Relaxed structures: F-43m CdSe(110) on C2/c Bi2Ti4O11(201)

5 cells of CdSe(110) on 2 of Bi2Ti4O11(201), with [1-12] along [010]; the film is strained by +2.1% and −4.3% in the plane and +1.4% along its normal. The learned potential PET-MAD placed the film on the substrate, for up to three pairs of terminations. DFT then relaxed up to 6 Å on each side of the interface, with the rest of the substrate held and the rest of the film rigid, and the same atoms of each slab alone.

The interface (24 Bi, 55 Cd, 132 O, 55 Se and 48 Ti atoms), relaxed in r2SCAN+rVV10:
314
Lattice="-7.6026 0 0 -1.9007 -16.9789 0 0 0 56" pbc="T T F"
O -8.465 -8.217 6.679
O -4.663 -8.217 6.679
O -8.671 -11.521 7.022
O -4.87 -11.521 7.022
O -6.553 -14.248 7.239
O -2.752 -14.248 7.239
Bi -7.076 -10.184 7.467
Bi -3.274 -10.184 7.467
O -8.531 -16.387 7.572
O -4.73 -16.387 7.572
Ti -6.656 -15.933 7.84
Ti -2.854 -15.933 7.84
O -4.73 -1.059 7.77
O -0.929 -1.059 7.77
O -6.644 -3.213 7.91
O -2.843 -3.213 7.91
O -4.738 -5.294 8.119
O -0.937 -5.294 8.119
Ti -4.752 -7.413 8.172
Ti -0.951 -7.413 8.172
Ti -6.63 -1.369 8.153
Ti -2.829 -1.369 8.153
O -6.639 -6.95 8.325
O -2.838 -6.95 8.325
Bi -8.87 -13.041 8.447
Bi -5.069 -13.041 8.447
Ti -6.629 -4.982 8.421
Ti -2.828 -4.982 8.421
O -8.439 -9.242 8.966
O -4.637 -9.242 8.966
O -6.708 -11.75 9.137
O -2.906 -11.75 9.137
O -6.641 -15.544 9.585
O -2.839 -15.544 9.585
O -6.639 -1.223 9.928
O -2.838 -1.223 9.928
O -6.627 -4.781 10.275
O -2.826 -4.781 10.275
O -4.765 -7.247 10.489
O -0.964 -7.247 10.489
Ti -8.472 -9.194 10.867
Ti -4.671 -9.194 10.867
O -6.613 -9.494 10.966
O -2.812 -9.494 10.966
Bi -4.615 -3.372 10.986
Bi -0.813 -3.372 10.986
O -8.532 -11.182 11.094
O -4.731 -11.182 11.094
O -6.573 -13.409 11.327
O -2.772 -13.409 11.327
Ti -6.64 -11.493 11.294
Ti -2.839 -11.493 11.294
Ti -6.653 -15.192 11.371
Ti -2.851 -15.192 11.371
O -8.546 -15.587 11.599
O -4.745 -15.587 11.599
Ti -6.61 -0.551 11.709
Ti -2.808 -0.551 11.709
Bi -6.268 -6.493 11.794
Bi -2.467 -6.493 11.794
O -4.739 -0.351 11.752
O -0.938 -0.351 11.752
O -6.7 -2.516 12.132
O -2.899 -2.516 12.132
O -4.722 -4.99 12.34
O -0.921 -4.99 12.34
O -8.556 -8.634 12.715
O -4.754 -8.634 12.715
O -6.65 -11.384 13.127
O -2.848 -11.384 13.127
O -6.682 -15.028 13.501
O -2.881 -15.028 13.501
O -6.604 -0.523 13.71
O -2.803 -0.523 13.71
Bi -8.809 -13.674 14.046
Bi -5.007 -13.674 14.046
O -4.765 -2.754 14.126
O -0.963 -2.754 14.126
Ti -6.682 -2.462 14.144
Ti -2.881 -2.462 14.144
O -6.66 -4.454 14.282
O -2.859 -4.454 14.282
Ti -4.751 -8.485 14.521
Ti -0.95 -8.485 14.521
O -4.84 -6.636 14.524
O -1.038 -6.636 14.524
Ti -4.751 -4.786 14.528
Ti -0.95 -4.786 14.528
O -6.66 -8.817 14.767
O -2.859 -8.817 14.767
Ti -6.682 -10.809 14.904
Ti -2.881 -10.809 14.904
O -8.566 -10.517 14.922
O -4.765 -10.517 14.922
Bi -6.908 -16.576 15.003
Bi -3.107 -16.576 15.003
O -6.604 -12.748 15.339
O -2.803 -12.748 15.339
O -8.582 -15.222 15.547
O -4.781 -15.222 15.547
O -6.65 -1.887 15.922
O -2.848 -1.887 15.922
O -4.754 -4.637 16.334
O -0.953 -4.637 16.334
O -8.524 -8.281 16.708
O -4.722 -8.281 16.708
O -6.7 -10.755 16.917
O -2.899 -10.755 16.917
O -8.54 -12.986 17.333
O -4.739 -12.986 17.333
Bi -6.397 -6.926 17.253
Bi -2.595 -6.926 17.253
Ti -6.622 -12.694 17.352
Ti -2.821 -12.694 17.352
O -6.644 -14.686 17.489
O -2.843 -14.686 17.489
O -8.465 -16.867 17.732
O -4.663 -16.867 17.732
Ti -8.553 -15.018 17.735
Ti -4.752 -15.018 17.735
Ti -6.653 -1.738 17.728
Ti -2.851 -1.738 17.728
O -4.744 -2.07 17.974
O -0.942 -2.07 17.974
Ti -4.722 -4.062 18.111
Ti -0.92 -4.062 18.111
O -6.639 -3.77 18.13
O -2.838 -3.77 18.13
Bi -8.297 -9.829 18.21
Bi -4.496 -9.829 18.21
O -4.8 -6.001 18.546
O -0.998 -6.001 18.546
O -6.623 -8.475 18.755
O -2.821 -8.475 18.755
O -6.655 -12.119 19.129
O -2.854 -12.119 19.129
O -8.55 -14.869 19.541
O -4.749 -14.869 19.541
O -6.682 -1.534 19.916
O -2.881 -1.534 19.916
O -4.766 -3.979 20.141
O -0.959 -3.965 20.127
O -2.879 -6.164 20.448
Bi -5.134 -0.088 20.441
O -6.677 -6.163 20.525
Ti -0.979 -6.018 20.519
Bi -1.285 -0.117 20.474
O -4.771 -7.934 20.641
O -0.96 -7.947 20.633
Ti -4.772 -5.989 20.561
Ti -6.656 -8.294 20.848
Ti -6.65 -11.989 20.932
Ti -2.863 -11.971 20.925
O -6.694 -10.107 20.94
Ti -2.869 -8.255 20.894
O -2.924 -10.084 20.994
O -4.774 -12.345 21.123
O -8.567 -12.296 21.223
Bi -6.727 -3.226 21.227
Bi -2.901 -3.228 21.211
Ti -8.595 -14.294 21.334
Ti -4.797 -14.302 21.35
O -6.664 -14.01 21.355
O -2.861 -13.999 21.401
O -8.548 -16.251 21.78
O -4.672 -16.263 21.834
O -4.797 -1.742 21.934
O -0.97 -1.725 22.012
O -1.045 -5.302 22.305
O -4.726 -5.327 22.375
O -6.686 -8.019 22.696
O -2.871 -7.81 22.673
O -3.015 -11.741 23.012
O -6.557 -11.692 23.169
O -8.498 -14.246 23.327
O -4.787 -14.288 23.381
Bi -8.472 -10.272 23.606
Bi -4.59 -10.421 23.71
O -6.627 -16.532 23.808
Ti -4.75 -1.562 23.757
Ti -4.752 -16.114 23.913
Ti -0.958 -1.582 23.882
O -2.856 -16.489 23.982
Ti -8.528 -16.131 23.979
Ti -1.004 -5.205 24.06
O -6.631 -1.178 24.073
O -2.853 -1.215 24.066
Ti -4.763 -5.177 24.151
O -4.777 -3.296 24.292
O -0.951 -3.331 24.288
Ti -6.673 -7.516 24.382
O -6.689 -5.519 24.404
Bi -2.856 -13.256 24.494
Ti -2.868 -7.582 24.462
Bi -6.886 -13.236 24.625
O -2.881 -5.493 24.578
O -2.729 -9.447 24.68
O -4.783 -7.229 24.684
O -0.981 -7.102 24.65
O -8.691 -11.956 24.873
O -7.017 -9.244 25.087
O -4.488 -11.872 25.264
O -8.418 -15.411 25.583
O -4.932 -15.646 25.747
Se -0.339 -1.575 27.042
Se -4.279 -14.899 27.236
Cd -7.716 -9.305 27.226
Se -5.055 -4.933 27.185
Se -2.435 -8.104 27.328
Cd -9.396 -16.033 27.396
Cd -4.642 -12.032 27.449
Se -7.189 -11.852 27.439
Cd -5.615 -2.483 27.631
Cd -2.688 -5.608 27.873
Se -6.199 -8.366 29.318
Cd -5.764 -15.783 29.36
Cd -6.199 -5.758 29.411
Cd -1.352 -2.102 29.394
Se -3.922 -1.435 29.363
Cd -3.623 -8.957 29.484
Se -8.3 -15.096 29.553
Cd -8.344 -12.474 29.647
Se -3.251 -11.606 29.553
Se -1.044 -4.721 29.618
Se -4.548 -15.055 31.599
Cd -7.343 -8.939 31.621
Se -4.966 -4.849 31.604
Cd -5.068 -2.203 31.648
Se -7.631 -1.477 31.614
Cd -2.027 -15.849 31.709
Cd -4.639 -12.423 31.654
Se -2.295 -8.222 31.654
Cd -2.436 -5.598 31.699
Se -7.13 -11.576 31.757
Cd -5.808 -15.796 33.839
Se -8.347 -15.027 33.838
Cd -8.469 -12.4 33.839
Se -3.405 -11.631 33.838
Cd -3.528 -9.005 33.839
Se -6.066 -8.235 33.838
Cd -6.189 -5.609 33.839
Se -1.124 -4.839 33.838
Cd -1.247 -2.213 33.839
Se -3.785 -1.443 33.838
Cd -2.007 -15.796 36.029
Se -4.545 -15.027 36.028
Cd -4.668 -12.4 36.029
Se -7.206 -11.631 36.028
Cd -7.329 -9.005 36.029
Se -2.265 -8.235 36.028
Cd -2.387 -5.609 36.029
Se -4.926 -4.839 36.028
Cd -5.048 -2.213 36.029
Se -7.586 -1.443 36.028
Cd -5.808 -15.796 38.219
Se -8.347 -15.027 38.218
Cd -8.469 -12.4 38.219
Se -3.405 -11.631 38.218
Cd -3.528 -9.005 38.219
Se -6.066 -8.235 38.218
Cd -6.189 -5.609 38.219
Se -1.124 -4.839 38.218
Cd -1.247 -2.213 38.219
Se -3.785 -1.443 38.218
Cd -2.007 -15.796 40.409
Se -4.545 -15.027 40.408
Cd -4.668 -12.4 40.409
Se -7.206 -11.631 40.408
Cd -7.329 -9.005 40.409
Se -2.265 -8.235 40.408
Cd -2.387 -5.609 40.409
Se -4.926 -4.839 40.408
Cd -5.048 -2.213 40.409
Se -7.586 -1.443 40.408
Cd -5.808 -15.796 42.599
Se -8.347 -15.027 42.598
Cd -8.469 -12.4 42.599
Se -3.405 -11.631 42.598
Cd -3.528 -9.005 42.599
Se -6.066 -8.235 42.598
Cd -6.189 -5.609 42.599
Se -1.124 -4.839 42.598
Cd -1.247 -2.213 42.599
Se -3.785 -1.443 42.598
Cd -2.05 -15.805 44.736
Cd -4.71 -12.41 44.736
Cd -7.372 -9.014 44.736
Cd -2.43 -5.618 44.736
Cd -5.091 -2.222 44.736
Se -4.585 -15.04 44.82
Se -7.246 -11.645 44.82
Se -2.305 -8.249 44.82
Se -4.966 -4.853 44.82
Se -7.627 -1.457 44.82
Se -8.349 -15.038 46.911
Se -3.408 -11.642 46.911
Se -6.069 -8.246 46.911
Se -1.127 -4.85 46.911
Se -3.788 -1.455 46.911
Cd -5.8 -15.811 47.087
Cd -8.461 -12.415 47.087
Cd -3.519 -9.019 47.087
Cd -6.18 -5.623 47.087
Cd -1.239 -2.228 47.087
Cd -2.426 -16.022 48.62
Cd -5.087 -12.627 48.62
Cd -7.748 -9.231 48.62
Cd -2.806 -5.835 48.62
Cd -5.467 -2.439 48.62
Se -4.706 -15.081 49.35
Se -7.367 -11.685 49.35
Se -2.425 -8.289 49.35
Se -5.086 -4.894 49.35
Se -7.747 -1.498 49.35

The strained slab of F-43m CdSe(110) alone (55 Cd and 55 Se atoms), relaxed in r2SCAN+rVV10:
110
Lattice="-7.6026 0 0 -1.9007 -16.9789 0 0 0 35.84" pbc="T T F"
Se -4.686 -15.078 6.789
Se -7.349 -11.681 6.79
Se -2.409 -8.288 6.787
Se -5.068 -4.892 6.789
Se -7.728 -1.495 6.79
Cd -2.406 -16.019 7.521
Cd -5.067 -12.623 7.52
Cd -7.728 -9.227 7.52
Cd -2.788 -5.833 7.52
Cd -5.447 -2.437 7.521
Cd -5.781 -15.808 9.053
Cd -8.442 -12.412 9.053
Cd -3.501 -9.016 9.053
Cd -6.162 -5.621 9.053
Cd -1.22 -2.225 9.052
Se -8.329 -15.034 9.23
Se -3.388 -11.639 9.229
Se -6.049 -8.243 9.228
Se -1.108 -4.848 9.229
Se -3.768 -1.451 9.23
Se -4.566 -15.037 11.32
Se -7.227 -11.642 11.319
Se -2.286 -8.247 11.319
Se -4.946 -4.851 11.319
Se -7.607 -1.455 11.319
Cd -2.031 -15.803 11.403
Cd -4.691 -12.407 11.402
Cd -7.353 -9.011 11.402
Cd -2.411 -5.616 11.402
Cd -5.072 -2.22 11.403
Cd -5.788 -15.793 13.541
Se -8.326 -15.024 13.54
Cd -8.449 -12.398 13.541
Se -3.385 -11.628 13.54
Cd -3.507 -9.002 13.541
Se -6.046 -8.232 13.54
Cd -6.168 -5.606 13.541
Se -1.104 -4.836 13.54
Cd -1.227 -2.21 13.541
Se -3.765 -1.44 13.54
Cd -1.987 -15.793 15.731
Se -4.525 -15.024 15.73
Cd -4.648 -12.398 15.731
Se -7.186 -11.628 15.73
Cd -7.309 -9.002 15.731
Se -2.244 -8.232 15.73
Cd -2.367 -5.606 15.731
Se -4.905 -4.836 15.73
Cd -5.028 -2.21 15.731
Se -7.566 -1.44 15.73
Cd -5.788 -15.793 17.921
Se -8.326 -15.024 17.92
Cd -8.449 -12.398 17.921
Se -3.385 -11.628 17.92
Cd -3.507 -9.002 17.921
Se -6.046 -8.232 17.92
Cd -6.168 -5.606 17.921
Se -1.104 -4.836 17.92
Cd -1.227 -2.21 17.921
Se -3.765 -1.44 17.92
Cd -1.987 -15.793 20.111
Se -4.525 -15.024 20.11
Cd -4.648 -12.398 20.111
Se -7.186 -11.628 20.11
Cd -7.309 -9.002 20.111
Se -2.244 -8.232 20.11
Cd -2.367 -5.606 20.111
Se -4.905 -4.836 20.11
Cd -5.028 -2.21 20.111
Se -7.566 -1.44 20.11
Cd -5.788 -15.793 22.301
Se -8.326 -15.024 22.3
Cd -8.449 -12.398 22.301
Se -3.385 -11.628 22.3
Cd -3.507 -9.002 22.301
Se -6.046 -8.232 22.3
Cd -6.168 -5.606 22.301
Se -1.104 -4.836 22.3
Cd -1.227 -2.21 22.301
Se -3.765 -1.44 22.3
Cd -2.03 -15.803 24.438
Cd -4.69 -12.407 24.438
Cd -7.351 -9.011 24.438
Cd -2.41 -5.615 24.438
Cd -5.071 -2.219 24.438
Se -4.565 -15.037 24.523
Se -7.226 -11.642 24.523
Se -2.285 -8.246 24.523
Se -4.946 -4.85 24.523
Se -7.606 -1.454 24.523
Se -8.329 -15.035 26.613
Se -3.388 -11.639 26.613
Se -6.049 -8.243 26.613
Se -1.107 -4.848 26.613
Se -3.768 -1.452 26.613
Cd -5.78 -15.808 26.789
Cd -8.441 -12.412 26.789
Cd -3.499 -9.016 26.789
Cd -6.16 -5.62 26.789
Cd -1.219 -2.225 26.789
Cd -2.406 -16.02 28.322
Cd -5.067 -12.624 28.322
Cd -7.728 -9.228 28.322
Cd -2.786 -5.832 28.322
Cd -5.447 -2.436 28.322
Se -4.686 -15.078 29.053
Se -7.347 -11.682 29.053
Se -2.405 -8.287 29.053
Se -5.066 -4.891 29.053
Se -7.727 -1.495 29.053
